Relaxed structures: TeS

Hydrostatic pressure was applied to TeS. The atoms and the lattice relaxed at each pressure.

TeS (P1), relaxed in PBEsol (GPAW) (doubtful):
6
Lattice="4.0399 0.0634 -0.0108 1.9092 3.6966 -0.0106 0.1334 0.1412 10.4673" pbc="T T T"
S 2.536 0.806 1.72
Te 4.392 2.674 3.476
Te 2.111 3.724 5.454
S 2.608 0.929 7.232
S 4.596 3.14 8.699
Te 0.28 0.165 10.455

TeS (P1), relaxed in r2SCAN (VASP) (doubtful: it relaxed to a cell whose proportions differ from the given one's by over 8%):
6
Lattice="4.4057 0.0248 -0.0005 2.0404 4.097 -0.0218 0.1707 0.1096 10.2526" pbc="T T T"
S 2.853 0.768 1.705
Te 4.842 3.085 3.401
Te 2.145 4.152 5.329
S 2.923 0.855 7.104
S 5.055 3.451 8.491
Te 2.21 4.179 10.218

TeS (P1), at 0.5 GPa, relaxed in PBEsol (GPAW) (doubtful):
6
Lattice="4.0085 0.0703 -0.0137 1.9014 3.6471 -0.0153 0.1246 0.1277 10.4881" pbc="T T T"
S 2.509 0.805 1.717
Te 4.355 2.626 3.477
Te 2.108 3.664 5.464
S 2.576 0.927 7.248
S 4.552 3.087 8.711
Te 0.288 0.155 10.473

TeS (P1), at 0.5 GPa, relaxed in r2SCAN (VASP) (doubtful: it relaxed to a cell whose proportions differ from the given one's by over 8%):
6
Lattice="4.3294 0.0315 -0.0004 2.0123 3.9879 -0.0215 0.168 0.1021 10.2777" pbc="T T T"
S 2.791 0.769 1.707
Te 4.75 2.972 3.411
Te 2.139 4.035 5.345
S 2.861 0.86 7.122
S 4.966 3.349 8.512
Te 2.203 4.068 10.242

TeS (P1), at 1 GPa, relaxed in PBEsol (GPAW) (doubtful):
6
Lattice="3.9808 0.0735 -0.0144 1.8914 3.6032 -0.0187 0.1208 0.1168 10.5068" pbc="T T T"
S 2.484 0.804 1.714
Te 4.322 2.583 3.48
Te 2.103 3.611 5.473
S 2.549 0.923 7.263
S 4.515 3.037 8.724
Te 0.3 0.147 10.489

TeS (P1), at 1 GPa, relaxed in r2SCAN (VASP) (doubtful: it relaxed to a cell whose proportions differ from the given one's by over 8%):
6
Lattice="4.2676 0.0376 -0.0008 1.9895 3.9107 -0.0208 0.1639 0.1002 10.3012" pbc="T T T"
S 2.74 0.771 1.707
Te 4.676 2.894 3.42
Te 2.131 3.954 5.36
S 2.811 0.867 7.139
S 4.891 3.281 8.532
Te 2.197 3.994 10.264

TeS (P1), at 1.5 GPa, relaxed in PBEsol (GPAW) (doubtful):
6
Lattice="3.9562 0.0765 -0.0155 1.8831 3.5668 -0.0217 0.1167 0.1079 10.5205" pbc="T T T"
S 2.463 0.802 1.712
Te 4.293 2.548 3.482
Te 2.1 3.567 5.48
S 2.525 0.921 7.275
S 4.481 2.996 8.733
Te 0.309 0.141 10.5

TeS (P1), at 1.5 GPa, relaxed in r2SCAN (VASP) (doubtful: it relaxed to a cell whose proportions differ from the given one's by over 8%):
6
Lattice="4.2198 0.0438 -0.0025 1.9735 3.8501 -0.0222 0.1576 0.0951 10.3215" pbc="T T T"
S 2.7 0.772 1.707
Te 4.619 2.832 3.425
Te 2.127 3.886 5.371
S 2.769 0.87 7.152
S 4.831 3.228 8.548
Te 2.191 3.934 10.282

TeS (P1), at 2 GPa, relaxed in PBEsol (GPAW) (doubtful):
6
Lattice="3.934 0.0788 -0.0165 1.8751 3.5344 -0.0245 0.1126 0.0998 10.5317" pbc="T T T"
S 2.443 0.801 1.709
Te 4.266 2.517 3.483
Te 2.096 3.529 5.486
S 2.503 0.918 7.284
S 4.449 2.959 8.739
Te 0.317 0.135 10.508

TeS (P1), at 2 GPa, relaxed in r2SCAN (VASP) (doubtful: it relaxed to a cell whose proportions differ from the given one's by over 8%):
6
Lattice="4.1772 0.0507 -0.0048 1.9603 3.7965 -0.0243 0.1495 0.0897 10.3428" pbc="T T T"
S 2.665 0.774 1.707
Te 4.567 2.778 3.429
Te 2.119 3.825 5.381
S 2.731 0.873 7.167
S 4.777 3.18 8.563
Te 2.186 3.881 10.3
